Relaxed structures: amorphous Co63Fe24B7Ta6

A learned potential made each cell by melting and quenching, and DFT then relaxed it at 0 K.

A cell of the glass, with its volume free (7 B, 63 Co, 24 Fe and 6 Ta atoms), relaxed in r2SCAN:
100
Lattice="10.3866 0 0 0 10.3866 0 0 0 10.3866" pbc="T T T"
Co 7.051 0.794 0.035
Co 7.952 6.673 0.019
Co 5.901 2.938 0.121
B 3.554 6.162 0.067
Fe 9.948 0.984 0.29
Co 5.505 5.658 0.334
Fe 4.776 0.121 0.472
Co 2.385 9.91 0.506
Co 3.614 2.21 0.783
Fe 0.178 8.743 0.927
Fe 10.25 6.065 1.047
Fe 6.415 8.376 1.063
Fe 7.681 4.593 1.196
Co 2.218 7.238 1.194
Fe 3.147 4.514 1.26
Co 9.8 3.593 1.583
B 3.665 8.702 1.619
Co 1.521 2.199 1.665
B 0.811 0.18 1.84
Co 8.375 10.111 1.769
B 5.33 1.965 1.892
Co 7.575 2.206 1.867
Co 4.361 6.608 2.056
Co 8.754 7.632 2.14
Co 5.397 4.057 2.28
Co 6.207 0.158 2.425
Co 1.274 4.935 2.429
Co 6.747 6.346 2.448
Co 9.793 1.491 2.603
Co 3.849 0.528 2.671
Co 2.04 9.215 2.699
Fe 0.628 7.259 3.119
Co 3.452 2.743 3.249
Fe 4.788 8.73 3.175
Co 9.168 5.439 3.266
Co 9.977 9.541 3.372
B 7.045 4.506 3.548
Co 1.664 0.912 3.611
Co 3.361 5.06 3.591
Co 8.611 3.122 3.893
Co 0.695 3.346 3.941
Fe 2.816 7.298 3.865
Ta 7.297 8.638 3.919
Co 8.053 0.653 4.07
Ta 6.168 2.248 4.08
Co 5.217 6.741 4.356
Co 5.218 4.446 4.831
Co 7.384 6.083 4.834
Co 5.44 10.314 4.767
Co 10.189 1.252 4.862
Co 9.367 7.458 4.916
Ta 1.117 5.765 5.149
Ta 1.32 8.933 5.127
Fe 3.239 0.604 5.277
B 1.674 1.992 5.313
Co 2.948 3.597 5.417
Co 9.249 4.663 5.531
Fe 4.07 8.481 5.531
Co 9.148 9.721 5.82
Co 3.622 5.954 5.961
Co 7.028 3.907 6.146
Co 8.571 2.025 6.192
Co 5.018 2.058 6.225
Fe 7.036 0.257 6.405
Fe 0.556 3.275 6.428
Co 6.456 8.315 6.371
Co 5.804 6.095 6.712
Co 0.63 0.638 6.923
Co 4.684 10.367 7.125
Co 4.683 4.029 7.217
Ta 8.371 6.394 7.235
Fe 0.147 8.134 7.233
Fe 2.717 2.125 7.257
Co 2.1 6.987 7.29
Co 2.41 9.663 7.413
Co 2.353 4.524 7.581
Co 8.797 3.682 7.74
Co 0.228 5.365 7.681
Fe 4.288 8.134 7.809
Co 8.328 8.837 7.85
Fe 6.669 2.125 8.042
Co 8.599 0.759 8.404
Co 0.154 2.264 8.539
Co 4.1 6.012 8.562
Ta 6.663 4.674 8.806
Fe 6.185 9.709 8.815
Co 4.53 1.528 8.875
Fe 6.359 7.326 8.878
Co 0.219 9.832 8.967
B 3.746 9.844 9.078
Fe 2.147 1.17 9.348
Co 10.119 7.288 9.342
Co 2.02 8.21 9.286
Fe 3.829 3.821 9.405
Co 9.414 4.911 9.624
Co 1.728 5.8 9.593
Fe 8.41 2.781 9.952
Co 8.416 9.063 10.112
Fe 1.141 3.569 10.199
Co 4.337 8.097 10.213

A cell of the glass, with its volume free (7 B, 63 Co, 24 Fe and 6 Ta atoms), relaxed in r2SCAN:
100
Lattice="10.3985 0 0 0 10.3985 0 0 0 10.3985" pbc="T T T"
Co 1.508 5.39 0.093
Co 7.173 5.022 0.218
Fe 5.71 7.146 0.191
Fe 4.835 3.115 0.378
Fe 8.282 7.841 0.4
Fe 0.446 7.492 0.585
Fe 6.304 9.436 0.708
Fe 0.586 3.405 0.907
Co 8.217 0.259 0.952
Fe 3.084 7.052 1.107
Ta 2.087 9.753 1.1
Co 4.459 0.392 1.192
Co 2.723 2.084 1.333
Fe 9.31 5.37 1.29
B 4.407 8.689 1.261
Co 6.376 1.696 1.54
Co 8.536 2.783 1.532
Co 2.969 4.367 1.673
Co 0.108 1.267 1.894
Fe 5.063 5.456 1.938
Co 7.264 6.466 2.272
Co 9.941 9.406 2.27
Co 1.152 5.49 2.484
Fe 6.942 4.063 2.56
Co 9.467 7.191 2.694
Co 1.427 7.84 2.725
Co 7.617 8.996 2.662
Fe 5.497 7.895 2.966
Co 3.469 8.962 3.027
Co 8.147 0.911 3.132
Fe 9.874 3.918 3.118
Co 5.644 0.153 3.207
Fe 3.361 0.903 3.268
Co 1.602 2.827 3.26
Ta 4.494 3.167 3.359
Co 3.393 6.46 3.395
B 6.583 2.022 3.678
Co 1.369 10.277 3.773
B 8.216 2.867 3.924
B 0.292 8.515 4.18
Co 8.355 5.115 4.323
Co 5.726 5.748 4.298
Fe 10.153 1.712 4.378
Co 2.61 4.632 4.55
Co 0.224 6.346 4.513
Co 9.244 9.847 4.504
Ta 7.779 7.443 4.728
Fe 6.539 3.622 4.996
Co 2.159 7.859 4.982
Co 6.838 9.792 4.96
Fe 4.009 9.714 5.188
Fe 0.446 4.138 5.297
Co 5.209 1.522 5.389
Co 7.82 1.492 5.508
Ta 2.598 1.948 5.469
Co 3.935 6.472 5.738
Co 9.98 8.036 5.978
Co 8.678 3.615 6.133
Fe 4.406 4.114 6.074
Co 5.533 8.099 6.063
Ta 1.247 9.871 6.299
Co 6.753 5.568 6.564
Co 0.001 2.113 6.675
Co 9.106 5.988 6.689
Fe 1.375 6.325 6.729
Co 8.857 10.085 6.702
Co 1.983 3.755 7.039
Co 6.36 0.223 7.107
Co 7.642 8.172 7.129
Co 6.442 2.891 7.23
Co 3.201 8.198 7.274
B 0.015 4.624 7.379
Co 3.964 0.024 7.478
Co 1.965 1.528 7.911
Co 8.272 1.711 7.894
Fe 4.255 2.456 7.905
Co 3.402 5.339 7.893
Fe 5.147 6.848 8.065
Co 10.291 0.482 8.312
Co 8.306 4.234 8.297
Ta 10.075 8.157 8.389
B 1.374 5.093 8.509
Co 5.765 4.606 8.632
Co 5.925 8.902 8.668
Co 7.548 6.587 8.793
Fe 0.281 3.203 8.868
Co 1.829 9.606 8.873
Co 2.176 7.138 9.083
Fe 8.026 9.883 9.059
Fe 9.832 5.721 9.301
Co 5.852 0.873 9.424
Co 3.475 0.987 9.636
Co 2.646 3.411 9.551
Co 3.906 8.85 9.728
Co 7.074 2.789 9.833
Co 9.268 1.736 9.989
Co 1.205 1.317 10.13
Co 4.149 5.412 10.116
B 9.006 3.848 10.211
Co 10.154 9.783 10.375

A cell of the glass, with its volume free (7 B, 63 Co, 24 Fe and 6 Ta atoms), relaxed in r2SCAN:
100
Lattice="10.3958 0 0 0 10.3958 0 0 0 10.3958" pbc="T T T"
Co 10.058 6.713 0.215
Co 8.814 8.678 0.242
Ta 0.206 4.14 0.458
Co 4.241 0.737 0.558
Fe 6.234 2.15 0.561
Co 0.374 10.279 0.645
Co 5.014 8.704 0.743
Fe 8.073 3.615 0.882
Co 5.573 4.866 1.019
Co 8.531 1.033 1.106
Co 7.898 6.267 1.165
Co 1.782 8.343 1.155
B 2.303 0.444 1.407
B 3.021 2.162 1.428
Co 2.738 4.269 1.389
Fe 3.683 6.717 1.45
Co 1.057 2.083 1.944
Fe 1.096 6.171 2.049
Co 7.407 8.827 2.031
B 9.355 9.764 2.123
Co 5.814 0.243 2.22
Fe 4.758 2.911 2.222
Co 9.818 7.832 2.308
Co 5.833 7.066 2.366
Fe 3.635 9.206 2.518
Co 9.368 5.223 2.583
B 9.943 0.903 2.794
Fe 6.987 2.344 2.811
Co 9.267 2.828 3.023
Fe 6.983 4.775 2.995
Co 1.224 10.218 3.084
Fe 3.387 1.085 3.212
Co 4.596 5.232 3.223
Co 7.997 0.376 3.433
Co 0.832 4.112 3.384
Co 7.963 6.999 3.571
Co 1.73 8.01 3.553
Co 3.063 3.484 3.765
Co 2.411 5.723 3.869
Co 4.013 7.372 4.109
Co 5.643 1.029 4.428
Co 1.349 2.003 4.392
Ta 6.128 8.87 4.371
Co 5.461 3.464 4.501
Co 10.377 6.375 4.456
Ta 9.66 9.062 4.486
Co 3.33 9.627 4.935
Co 9.781 1.113 4.966
Co 8.136 5.018 5.044
Co 7.731 2.572 5.061
Fe 6.08 6.304 5.12
Fe 9.988 3.496 5.48
Fe 7.58 0.062 5.693
Ta 3.593 2.049 5.741
Co 3.926 5.244 5.657
Fe 1.91 7.21 5.777
Co 8.332 7.547 5.821
Co 1.31 10.324 5.839
Fe 1.735 4.452 6.06
Co 4.318 7.807 6.372
Co 6.074 4.315 6.478
Co 4.988 10.265 6.533
Co 9.773 5.72 6.606
Co 6.183 2.045 6.737
Co 0.142 8.349 6.884
Co 1.316 2.127 7.005
Co 6.522 8.23 7.119
Co 9.186 1.455 7.183
B 8.514 9.139 7.162
Co 8.229 3.65 7.266
Fe 7.465 5.97 7.373
Fe 2.639 9.013 7.462
Fe 4.052 3.743 7.685
Co 5.134 6.16 7.724
Fe 2.759 6.154 7.795
Co 7.037 0.073 7.869
Co 0.044 3.766 8.001
Fe 3.252 1.057 8.158
Co 0.976 0.197 8.257
Co 8.938 7.514 8.438
Co 0.533 6.036 8.474
Fe 4.952 9.404 8.735
Co 5.396 1.515 8.808
B 7.526 8.855 8.884
Co 9.275 10.021 8.853
Co 2.108 4.005 8.963
Ta 6.447 4.059 9.079
Fe 7.786 1.765 9.157
Co 0.899 8.323 9.212
B 8.904 3.428 9.287
Co 8.661 5.325 9.314
Co 3.537 7.679 9.46
Co 10.056 1.81 9.709
Co 4.125 5.326 9.692
Ta 6.372 7.081 9.795
Fe 2.678 9.813 9.926
Fe 1.932 1.867 10.067
Co 4.085 3.019 10.091
Co 1.971 6.136 10.239
Fe 6.741 10.15 10.341

A cell of the glass, with its volume free (7 B, 63 Co, 24 Fe and 6 Ta atoms), relaxed in r2SCAN:
100
Lattice="10.3801 0 0 0 10.3801 0 0 0 10.3801" pbc="T T T"
Co 6.895 8.247 0.111
Co 10.002 3.134 0.153
Co 7.697 3.665 0.224
Fe 9.419 7.277 0.192
Ta 4.267 1.437 0.469
Co 0.803 5.562 0.506
Co 8.288 1.281 0.632
Co 0.418 9.269 0.618
Co 6.412 0 0.812
Co 5.257 4.189 0.783
Ta 4.279 8.594 0.843
Fe 2.688 3.89 0.898
Co 3.215 6.167 1.097
Co 2.449 10.189 1.442
Co 0.221 1.137 1.51
B 7.835 7.161 1.625
Co 6.369 2.294 1.718
Co 5.732 6.579 1.788
Co 8.648 9.263 1.781
Co 9.177 5.169 1.926
Co 1.876 7.8 1.95
Co 0.664 3.53 2.122
Co 2.39 1.889 2.273
Co 10.064 7.394 2.391
Fe 6.914 4.6 2.454
Fe 8.775 2.709 2.596
Fe 4.87 0.335 2.823
Fe 6.404 8.691 2.773
Co 7.411 0.605 2.942
Co 4.135 4.945 2.854
Co 1.565 5.6 2.857
B 9.382 0.544 3.011
Fe 4.422 2.69 3.026
B 3.093 9.115 2.974
Fe 0.703 9.614 3.079
Co 4.008 7.304 3.312
Co 7.875 6.863 3.539
Co 0.594 1.631 3.897
Co 2.276 3.598 3.895
Co 2.714 0.387 4.044
Co 5.73 5.668 4.345
Fe 10.247 3.774 4.422
Ta 6.607 2.646 4.511
Co 8.141 4.758 4.519
Ta 8.826 9.047 4.476
Ta 10.321 6.403 4.638
Co 4.438 9.213 4.597
Fe 2.005 8.181 4.71
Co 2.968 5.807 4.836
Co 8.822 1.346 4.878
Co 6.573 10.286 4.898
Co 4.24 3.875 5.216
Fe 6.276 7.811 5.152
Co 4.698 1.224 5.414
Fe 0.744 10.259 5.57
Fe 2.527 1.971 5.775
Co 1.708 4.287 6.112
Co 8.103 6.65 6.156
Fe 3.993 7.439 6.161
Co 8.369 3.19 6.34
Fe 6.447 4.844 6.406
Co 3.117 9.995 6.402
Fe 0.196 2.433 6.506
Co 9.862 5.03 6.549
Co 10.006 8.079 6.499
Co 7.682 9.058 6.807
Co 6.847 1.251 6.888
Co 1.778 6.429 6.892
Fe 5.377 9.55 6.924
Fe 9.214 0.437 7.048
Co 5.021 2.955 7.142
Co 4.04 5.268 7.306
Co 1.73 8.586 7.392
B 6.934 3.196 7.734
Fe 1.397 0.683 7.781
Co 2.266 3.055 7.93
Ta 6.168 7.085 7.895
Fe 3.935 1.154 8.104
Co 8.236 5.058 8.251
Co 0.055 6.525 8.519
Co 8.401 7.72 8.532
Co 3.739 7.833 8.484
B 0.396 2.281 8.622
Co 0.346 4.262 8.61
Fe 8.619 2.409 8.654
Co 10.341 9.057 8.667
Co 6.007 4.504 8.872
Co 7.522 10.211 8.869
Co 2.429 5.434 9.058
Co 5.179 9.794 9.221
Co 3.97 3.468 9.306
Co 6.299 1.945 9.365
Fe 2.626 9.856 9.435
Co 10.012 0.692 9.582
Fe 4.714 6.187 9.825
Co 1.753 7.621 9.875
Fe 1.833 1.836 10.099
B 9.301 5.123 10.059
B 8.779 9.302 10.116
Co 7.309 5.945 10.36
